Relaxed crystal structures

Ti3Mn2Sb3O (P63/mcm), relaxed in r2SCAN:
{"group": "P6_3/mcm", "cell": {"a": 7.876, "c": 5.498}, "sites": [["Ti", "6g", 0.2142, 0, 0.25], ["Mn", "4d", "1/3", "2/3", 0], ["Sb", "6g", 0.596, 0, 0.25], ["O", "2b", 0, 0, 0]]}

KSrMn2O5 (Pmc21), relaxed in r2SCAN:
{"group": "Pmc2_1", "cell": {"a": 3.741, "b": 5.533, "c": 10.987}, "sites": [["K", "2a", 0, 0.0128, 0.362], ["Sr", "2a", 0, 0.4957, 0.6187], ["Mn", "2b", 0.5, -0.0346, 0.1282], ["Mn", "2b", 0.5, 0.5249, 0.8632], ["O", "2a", 0, 0.0038, 0.1018], ["O", "2a", 0, 0.4706, 0.8803], ["O", "2b", 0.5, 0.7269, -0.0012], ["O", "2b", 0.5, 0.7429, 0.2422], ["O", "2b", 0.5, 0.7519, 0.7109]]}

KCaMn2O5 (P4/mmm), relaxed in r2SCAN:
{"group": "P4/mmm", "cell": {"a": 3.752, "c": 7.55}, "sites": [["K", "1a", 0, 0, 0], ["Ca", "1b", 0, 0, 0.5], ["Mn", "2h", 0.5, 0.5, 0.2463], ["O", "1c", 0.5, 0.5, 0], ["O", "4i", 0, 0.5, 0.2994]]}

KBaMn2O5 (Immm), relaxed in r2SCAN:
{"group": "Immm", "cell": {"a": 5.335, "b": 5.371, "c": 8.364}, "sites": [["K", "2b", 0, 0.5, 0.5], ["Ba", "2d", 0.5, 0, 0.5], ["Mn", "4i", 0, 0, 0.2245], ["O", "2a", 0, 0, 0], ["O", "8k", 0.25, 0.25, 0.25]]}

NaCaMn2O5 (Pmc21), relaxed in r2SCAN:
{"group": "Pmc2_1", "cell": {"a": 3.705, "b": 5.314, "c": 10.251}, "sites": [["Na", "2a", 0, 0.0248, 0.362], ["Ca", "2a", 0, 0.4561, 0.6139], ["Mn", "2b", 0.5, 0.0038, 0.1199], ["Mn", "2b", 0.5, 0.4974, 0.8626], ["O", "2a", 0, 0.0305, 0.0919], ["O", "2a", 0, 0.451, 0.8837], ["O", "2b", 0.5, 0.7396, -0.0059], ["O", "2b", 0.5, 0.8101, 0.2581], ["O", "2b", 0.5, 0.6882, 0.6925]]}

V3Mn2Ge3O (P63/mcm), relaxed in r2SCAN:
{"group": "P6_3/mcm", "cell": {"a": 7.205, "c": 5.133}, "sites": [["V", "6g", 0.228, 0, 0.25], ["Mn", "4d", "1/3", "2/3", 0], ["Ge", "6g", 0.5902, 0, 0.25], ["O", "2b", 0, 0, 0]]}

Nb3Mn2Ge3O (P63/mcm), relaxed in r2SCAN:
{"group": "P6_3/mcm", "cell": {"a": 7.512, "c": 5.212}, "sites": [["Nb", "6g", 0.2396, 0, 0.25], ["Mn", "4d", "1/3", "2/3", 0], ["Ge", "6g", 0.5922, 0, 0.25], ["O", "2b", 0, 0, 0]]}

Mn4CuGe3O (P6322), relaxed in r2SCAN:
{"group": "P6_322", "cell": {"a": 7.366, "c": 5.289}, "sites": [["Mn", "6g", 0.2349, 0, 0], ["Mn", "2c", "1/3", "2/3", 0.25], ["Cu", "2d", "1/3", "2/3", 0.75], ["Ge", "6g", 0.5857, 0, 0], ["O", "2b", 0, 0, 0.25]]}

Ti2Mn3Ge3O (P63/mcm), relaxed in r2SCAN:
{"group": "P6_3/mcm", "cell": {"a": 7.439, "c": 5.403}, "sites": [["Mn", "6g", 0.2366, 0, 0.25], ["Ti", "4d", "1/3", "2/3", 0], ["Ge", "6g", 0.5969, 0, 0.25], ["O", "2b", 0, 0, 0]]}
